Relaxed structures from a DFT study of the Si adatom on Lu/Si-terminated CrB-type LuSi(001)

They can include metastable forms and reference structures, such as a clean host or a free molecule. Learned potentials proposed many of the starting structures, and made any amorphous part.

A slab (Lu30Si31), relaxed in r2SCAN with the first 20 atoms held:
61
Lattice="10.3378 5.1158 0 0 10.2317 0 0 0 24" pbc="T T F"
Lu 2.068 3.679 6.5
Lu 6.203 3.679 6.5
Si 0 5.921 6.5
Si 4.135 5.921 6.5
Si 8.27 5.921 6.5
Lu 0 8.795 6.5
Lu 4.135 8.795 6.5
Lu 8.27 8.795 6.5
Si 2.068 11.037 6.5
Si 6.203 11.037 6.5
Lu 0 1.436 8.374
Si 0 4.311 8.374
Si 4.135 4.311 8.374
Si 8.27 4.311 8.374
Lu 2.068 6.552 8.374
Lu 6.203 6.552 8.374
Si 2.068 9.427 8.374
Si 6.203 9.427 8.374
Lu 4.135 11.668 8.374
Lu 8.27 11.668 8.374
Lu 2.068 3.675 10.294
Lu 6.211 3.679 10.299
Si 4.139 5.918 10.299
Si 8.267 5.917 10.31
Lu 4.141 8.791 10.301
Lu 8.262 8.794 10.299
Si 2.068 11.035 10.306
Si 6.206 11.033 10.31
Si 10.334 11.034 10.299
Lu 10.332 13.907 10.301
Si 4.16 4.312 12.159
Si 8.27 4.326 12.191
Lu 2.067 6.544 12.168
Lu 6.21 6.568 12.199
Lu 10.329 6.56 12.181
Si 2.067 9.431 12.173
Si 6.204 9.442 12.191
Si 10.312 9.428 12.159
Lu 4.144 11.676 12.181
Lu 8.263 11.684 12.199
Lu 2.067 3.69 13.983
Lu 6.2 3.704 14.128
Si 0.016 5.899 14.092
Si 4.119 5.899 14.091
Si 8.293 5.923 14.118
Lu 4.152 8.816 14.116
Lu 8.274 8.82 14.128
Si 2.067 10.977 14.05
Si 6.18 11.04 14.118
Lu 10.321 13.931 14.116
Lu 6.191 6.577 15.939
Lu 8.281 11.692 15.94
Lu 0.126 1.443 16.005
Lu 2.067 6.549 15.95
Si 2.068 9.541 16.005
Lu 4.009 11.675 16.006
Si 4.155 4.494 16.079
Si 8.269 4.545 16.067
Si 10.318 9.609 16.079
Si 6.204 9.661 16.067
Si 2.067 3.565 16.828

A slab (Lu30Si31), relaxed in r2SCAN with the first 20 atoms held:
61
Lattice="10.3378 5.1158 0 0 10.2317 0 0 0 24" pbc="T T F"
Lu 2.068 3.679 6.5
Lu 6.203 3.679 6.5
Si 0 5.921 6.5
Si 4.135 5.921 6.5
Si 8.27 5.921 6.5
Lu 0 8.795 6.5
Lu 4.135 8.795 6.5
Lu 8.27 8.795 6.5
Si 2.068 11.037 6.5
Si 6.203 11.037 6.5
Lu 0 1.436 8.374
Si 0 4.311 8.374
Si 4.135 4.311 8.374
Si 8.27 4.311 8.374
Lu 2.068 6.552 8.374
Lu 6.203 6.552 8.374
Si 2.068 9.427 8.374
Si 6.203 9.427 8.374
Lu 4.135 11.668 8.374
Lu 8.27 11.668 8.374
Lu 2.074 3.679 10.294
Lu 6.203 3.675 10.299
Si 4.141 5.921 10.304
Si 8.264 5.921 10.304
Lu 4.142 8.796 10.298
Lu 8.264 8.796 10.298
Si 2.074 11.042 10.305
Si 6.203 11.044 10.317
Si 10.332 11.042 10.304
Lu 10.332 13.911 10.293
Si 0.006 4.314 12.163
Si 4.147 4.32 12.181
Si 8.259 4.32 12.181
Lu 2.071 6.566 12.171
Lu 6.203 6.557 12.176
Lu 10.334 6.566 12.17
Si 2.062 9.43 12.163
Si 6.203 9.441 12.194
Lu 4.142 11.679 12.196
Lu 8.263 11.679 12.196
Lu 2.073 3.688 14.083
Si 0.018 5.872 14.077
Si 4.132 5.91 14.078
Si 8.274 5.91 14.078
Lu 4.111 8.817 14.088
Lu 8.295 8.817 14.088
Si 2.049 10.988 14.076
Lu 10.332 13.92 14.083
Lu 6.203 3.675 14.182
Si 6.203 10.967 14.184
Lu 0.006 1.422 15.938
Lu 2.062 6.538 15.938
Si 0.025 4.467 16.018
Si 4.111 4.538 16.033
Si 8.295 4.538 16.033
Lu 6.203 6.488 15.966
Si 6.202 9.497 16.049
Si 2.043 9.583 16.017
Lu 4.014 11.717 16.009
Lu 8.391 11.717 16.01
Si 6.202 11.33 17.538

A slab (Lu30Si31), relaxed in r2SCAN with the first 20 atoms held:
61
Lattice="10.3378 5.1158 0 0 10.2317 0 0 0 24" pbc="T T F"
Lu 2.068 3.679 6.5
Lu 6.203 3.679 6.5
Si 0 5.921 6.5
Si 4.135 5.921 6.5
Si 8.27 5.921 6.5
Lu 0 8.795 6.5
Lu 4.135 8.795 6.5
Lu 8.27 8.795 6.5
Si 2.068 11.037 6.5
Si 6.203 11.037 6.5
Lu 0 1.436 8.374
Si 0 4.311 8.374
Si 4.135 4.311 8.374
Si 8.27 4.311 8.374
Lu 2.068 6.552 8.374
Lu 6.203 6.552 8.374
Si 2.068 9.427 8.374
Si 6.203 9.427 8.374
Lu 4.135 11.668 8.374
Lu 8.27 11.668 8.374
Lu 2.062 3.674 10.301
Lu 6.209 3.674 10.301
Si -0.001 5.913 10.304
Si 4.135 5.937 10.286
Si 8.271 5.913 10.304
Lu 0.006 8.79 10.296
Lu 4.135 8.8 10.276
Lu 8.265 8.79 10.296
Si 2.063 11.037 10.309
Si 6.208 11.037 10.309
Lu 0.002 1.438 12.202
Si 4.135 4.313 12.175
Si 8.306 4.312 12.164
Lu 2.073 6.541 12.191
Lu 6.198 6.54 12.191
Si 2.075 9.434 12.184
Si 6.195 9.434 12.184
Si 10.302 9.428 12.164
Lu 4.135 11.678 12.177
Lu 8.269 11.669 12.202
Lu 2.029 3.676 14.002
Lu 6.241 3.676 14.002
Si 4.135 5.891 14.12
Si 8.298 5.888 14.116
Lu 0.018 8.783 14.114
Lu 4.135 8.797 14.13
Lu 8.252 8.783 14.114
Si 2.103 10.973 14.078
Si 6.167 10.973 14.078
Si 10.311 11.004 14.116
Lu 2.042 6.436 15.935
Lu 6.228 6.436 15.935
Lu 0.136 1.434 16.039
Si 2.115 9.569 16.035
Si 6.156 9.569 16.034
Lu 8.135 11.665 16.039
Si 8.368 4.424 16.069
Si 10.24 9.54 16.069
Lu 4.135 11.802 16.082
Si 2.008 3.624 16.799
Si 6.262 3.624 16.799
